Relaxed structures from a DFT study of NiCl2 adsorbed on Al/Ni-terminated NiAl(110)

They can include metastable forms and reference structures, such as a clean host or a free molecule. Learned potentials proposed many of the starting structures, and made any amorphous part.

A slab (Al32Cl2Ni33), relaxed in rev-vdW-DF2 with the first 32 atoms held:
67
Lattice="9.9787 0 0 -3.3262 9.408 0 0 0 22.5" pbc="T T F"
Ni 0 0 6
Al 2.495 0 6
Ni 4.989 0 6
Al 7.484 0 6
Al -0.832 2.352 6
Ni 1.663 2.352 6
Al 4.158 2.352 6
Ni 6.652 2.352 6
Ni -1.663 4.704 6
Al 0.832 4.704 6
Ni 3.326 4.704 6
Al 5.821 4.704 6
Al -2.495 7.056 6
Ni 0 7.056 6
Al 2.495 7.056 6
Ni 4.989 7.056 6
Al 0.832 1.176 8.037
Ni 3.326 1.176 8.037
Al 5.821 1.176 8.037
Ni 8.316 1.176 8.037
Ni 0 3.528 8.037
Al 2.495 3.528 8.037
Ni 4.989 3.528 8.037
Al 7.484 3.528 8.037
Al -0.832 5.88 8.037
Ni 1.663 5.88 8.037
Al 4.158 5.88 8.037
Ni 6.653 5.88 8.037
Ni -1.663 8.232 8.037
Al 0.832 8.232 8.037
Ni 3.326 8.232 8.037
Al 5.821 8.232 8.037
Ni 0 -0.001 10.012
Al -0.811 2.361 10.027
Ni 6.67 2.376 10.024
Ni -1.663 4.704 10.029
Al 0.83 4.682 10.027
Ni 3.327 4.704 10.012
Al 5.823 4.726 10.027
Ni -0.017 7.031 10.024
Al 7.464 7.047 10.027
Al 2.51 0.008 10.099
Ni 4.989 0 10.05
Ni 1.693 2.331 10.079
Al 4.155 2.335 10.099
Al 2.498 7.073 10.1
Ni 4.961 7.076 10.079
Al 4.143 9.4 10.1
Ni 8.379 1.251 11.949
Ni 5.039 3.612 11.949
Ni 1.614 5.795 11.949
Ni -1.726 8.157 11.949
Ni 0.019 3.514 11.975
Ni 6.634 5.893 11.975
Al 0.826 1.149 12.144
Al 5.888 1.27 12.079
Al 2.518 3.542 12.144
Al 4.135 5.866 12.144
Al 0.765 8.138 12.079
Al 5.827 8.258 12.144
Ni 3.342 1.166 12.169
Al 7.507 3.56 12.196
Al -0.854 5.847 12.196
Ni 3.311 8.243 12.17
Ni 4.988 0.001 13.832
Cl 3.317 1.182 14.518
Cl 3.332 8.227 14.52

A slab (Al32Cl2Ni33), relaxed in rev-vdW-DF2 with the first 32 atoms held:
67
Lattice="9.9787 0 0 -3.3262 9.408 0 0 0 22.5" pbc="T T F"
Ni 0 0 6
Al 2.495 0 6
Ni 4.989 0 6
Al 7.484 0 6
Al -0.832 2.352 6
Ni 1.663 2.352 6
Al 4.158 2.352 6
Ni 6.652 2.352 6
Ni -1.663 4.704 6
Al 0.832 4.704 6
Ni 3.326 4.704 6
Al 5.821 4.704 6
Al -2.495 7.056 6
Ni 0 7.056 6
Al 2.495 7.056 6
Ni 4.989 7.056 6
Al 0.832 1.176 8.037
Ni 3.326 1.176 8.037
Al 5.821 1.176 8.037
Ni 8.316 1.176 8.037
Ni 0 3.528 8.037
Al 2.495 3.528 8.037
Ni 4.989 3.528 8.037
Al 7.484 3.528 8.037
Al -0.832 5.88 8.037
Ni 1.663 5.88 8.037
Al 4.158 5.88 8.037
Ni 6.653 5.88 8.037
Ni -1.663 8.232 8.037
Al 0.832 8.232 8.037
Ni 3.326 8.232 8.037
Al 5.821 8.232 8.037
Al -0.832 2.352 10.028
Ni -1.658 4.709 10.015
Al 5.826 4.713 10.047
Ni -0.003 7.049 10.015
Al -2.495 7.056 10.04
Al 2.494 7.056 10.028
Ni 4.992 7.064 10.015
Al -0.838 9.4 10.047
Ni 6.646 9.403 10.015
Ni 4.993 0.015 10.075
Al 7.481 0.002 10.053
Ni 6.64 2.344 10.075
Ni 1.675 2.361 10.074
Al 4.157 2.352 10.094
Al 0.834 4.702 10.053
Ni 3.321 4.69 10.075
Ni 8.326 1.201 11.945
Ni -0.013 3.506 11.945
Ni 1.68 5.898 11.946
Ni 3.306 8.216 11.946
Ni 3.273 1.1 11.995
Ni 5.04 3.606 11.995
Ni 6.671 5.91 11.971
Ni -1.685 8.204 11.971
Al 0.807 1.145 12.148
Al 7.506 3.561 12.148
Al 4.178 5.916 12.149
Al 0.808 8.198 12.149
Al -0.82 5.871 12.162
Al 5.806 8.243 12.162
Al 5.819 1.179 12.259
Al 2.494 3.528 12.259
Ni 4.157 2.353 13.953
Cl 5.842 1.175 14.596
Cl 2.472 3.53 14.596

A slab (Al32Cl2Ni33), relaxed in rev-vdW-DF2 with the first 32 atoms held:
67
Lattice="9.9787 0 0 -3.3262 9.408 0 0 0 22.5" pbc="T T F"
Ni 0 0 6
Al 2.495 0 6
Ni 4.989 0 6
Al 7.484 0 6
Al -0.832 2.352 6
Ni 1.663 2.352 6
Al 4.158 2.352 6
Ni 6.652 2.352 6
Ni -1.663 4.704 6
Al 0.832 4.704 6
Ni 3.326 4.704 6
Al 5.821 4.704 6
Al -2.495 7.056 6
Ni 0 7.056 6
Al 2.495 7.056 6
Ni 4.989 7.056 6
Al 0.832 1.176 8.037
Ni 3.326 1.176 8.037
Al 5.821 1.176 8.037
Ni 8.316 1.176 8.037
Ni 0 3.528 8.037
Al 2.495 3.528 8.037
Ni 4.989 3.528 8.037
Al 7.484 3.528 8.037
Al -0.832 5.88 8.037
Ni 1.663 5.88 8.037
Al 4.158 5.88 8.037
Ni 6.653 5.88 8.037
Ni -1.663 8.232 8.037
Al 0.832 8.232 8.037
Ni 3.326 8.232 8.037
Al 5.821 8.232 8.037
Al 2.469 0.017 10.036
Al 4.158 2.352 10.046
Al 0.848 4.726 10.037
Ni 3.359 4.712 10.018
Al 5.847 4.687 10.036
Ni 4.993 7.023 10.016
Al -2.494 7.056 10.045
Ni -0.003 7.089 10.016
Al 2.495 7.056 10.013
Ni 1.631 9.4 10.018
Al 4.141 9.386 10.037
Ni 9.95 0.019 10.089
Ni 6.678 2.333 10.094
Ni 1.638 2.37 10.094
Ni -1.635 4.685 10.089
Al -0.831 2.352 10.173
Ni 1.714 5.951 11.943
Ni 3.276 8.161 11.942
Ni 3.264 1.177 11.973
Ni 5.052 3.527 11.973
Ni 6.675 5.825 11.973
Ni -1.684 8.287 11.974
Ni 8.137 0.924 12.098
Al 5.703 1.147 12.133
Al 2.613 3.557 12.133
Ni 0.179 3.779 12.099
Al -0.841 5.998 12.126
Al 5.831 8.114 12.126
Al 0.767 1.213 12.188
Al 7.549 3.491 12.188
Al 4.186 5.861 12.19
Al 0.804 8.251 12.19
Ni 9.146 2.353 13.762
Cl 7.869 0.768 14.443
Cl 0.441 3.939 14.444

A slab (Al32Cl2Ni33), relaxed in rev-vdW-DF2 with the first 32 atoms held:
67
Lattice="9.9787 0 0 -3.3262 9.408 0 0 0 22.5" pbc="T T F"
Ni 0 0 6
Al 2.495 0 6
Ni 4.989 0 6
Al 7.484 0 6
Al -0.832 2.352 6
Ni 1.663 2.352 6
Al 4.158 2.352 6
Ni 6.652 2.352 6
Ni -1.663 4.704 6
Al 0.832 4.704 6
Ni 3.326 4.704 6
Al 5.821 4.704 6
Al -2.495 7.056 6
Ni 0 7.056 6
Al 2.495 7.056 6
Ni 4.989 7.056 6
Al 0.832 1.176 8.037
Ni 3.326 1.176 8.037
Al 5.821 1.176 8.037
Ni 8.316 1.176 8.037
Ni 0 3.528 8.037
Al 2.495 3.528 8.037
Ni 4.989 3.528 8.037
Al 7.484 3.528 8.037
Al -0.832 5.88 8.037
Ni 1.663 5.88 8.037
Al 4.158 5.88 8.037
Ni 6.653 5.88 8.037
Ni -1.663 8.232 8.037
Al 0.832 8.232 8.037
Ni 3.326 8.232 8.037
Al 5.821 8.232 8.037
Ni 4.991 0.028 10.01
Al 7.492 0.005 10.034
Ni 1.662 2.337 10.03
Ni 6.653 2.35 10.019
Al 9.143 2.341 10.046
Al 4.149 2.365 10.046
Al 5.824 4.708 10.047
Al 2.513 7.091 10.005
Al -0.835 9.395 10.041
Ni 6.649 9.391 10.03
Ni -1.65 4.709 10.071
Al 0.827 4.683 10.071
Ni 3.337 4.729 10.098
Ni -0.021 7.034 10.058
Ni 4.991 7.05 10.051
Al 7.483 7.045 10.059
Ni 3.322 1.157 11.949
Ni 5.003 3.537 11.944
Ni 1.661 6.016 11.863
Ni 3.354 8.257 11.942
Ni 8.307 1.15 11.969
Ni -0.05 3.476 12.001
Ni 6.65 5.864 11.98
Ni -1.661 8.206 11.967
Al 0.836 8.272 12.128
Al 0.825 1.151 12.162
Al 5.816 1.181 12.158
Al 2.486 3.471 12.162
Al 7.472 3.507 12.164
Al 5.826 8.215 12.18
Al 4.134 5.867 12.398
Al -0.817 5.849 12.451
Ni 1.281 4.742 13.743
Cl 3.273 5.501 14.572
Cl -0.524 5.771 14.736

A slab (Al32Cl2Ni33), relaxed in rev-vdW-DF2 with the first 32 atoms held:
67
Lattice="9.9787 0 0 -3.3262 9.408 0 0 0 22.5" pbc="T T F"
Ni 0 0 6
Al 2.495 0 6
Ni 4.989 0 6
Al 7.484 0 6
Al -0.832 2.352 6
Ni 1.663 2.352 6
Al 4.158 2.352 6
Ni 6.652 2.352 6
Ni -1.663 4.704 6
Al 0.832 4.704 6
Ni 3.326 4.704 6
Al 5.821 4.704 6
Al -2.495 7.056 6
Ni 0 7.056 6
Al 2.495 7.056 6
Ni 4.989 7.056 6
Al 0.832 1.176 8.037
Ni 3.326 1.176 8.037
Al 5.821 1.176 8.037
Ni 8.316 1.176 8.037
Ni 0 3.528 8.037
Al 2.495 3.528 8.037
Ni 4.989 3.528 8.037
Al 7.484 3.528 8.037
Al -0.832 5.88 8.037
Ni 1.663 5.88 8.037
Al 4.158 5.88 8.037
Ni 6.653 5.88 8.037
Ni -1.663 8.232 8.037
Al 0.832 8.232 8.037
Ni 3.326 8.232 8.037
Al 5.821 8.232 8.037
Al 2.48 0.003 10.046
Ni 1.677 2.357 10.03
Al 4.169 2.36 10.041
Al 0.841 4.711 10.046
Ni 3.341 4.713 10.03
Al 2.493 7.047 10.034
Ni 0.003 7.056 10.019
Al 7.482 7.052 10.047
Ni 1.638 9.398 10.01
Al 4.131 9.38 10.006
Al -0.813 2.364 10.07
Ni 6.667 2.379 10.059
Al 5.831 4.709 10.059
Ni 8.315 4.69 10.071
Ni 4.996 7.057 10.051
Ni 6.633 9.39 10.098
Ni 8.188 1.137 11.863
Ni 3.343 1.186 11.949
Ni -1.667 8.216 11.944
Ni 3.313 8.198 11.943
Ni 5.015 3.536 11.967
Ni 0.031 3.592 12
Ni 1.685 5.896 11.969
Ni 6.666 5.887 11.98
Al 5.785 1.159 12.129
Al 0.883 1.203 12.162
Al 2.516 3.542 12.162
Al -0.816 5.898 12.163
Al 4.176 5.881 12.181
Al 0.826 8.235 12.157
Al 5.825 8.26 12.396
Al 7.517 3.526 12.452
Ni 9.263 1.918 13.745
Cl 5.888 9.193 14.572
Cl 7.699 3.284 14.738
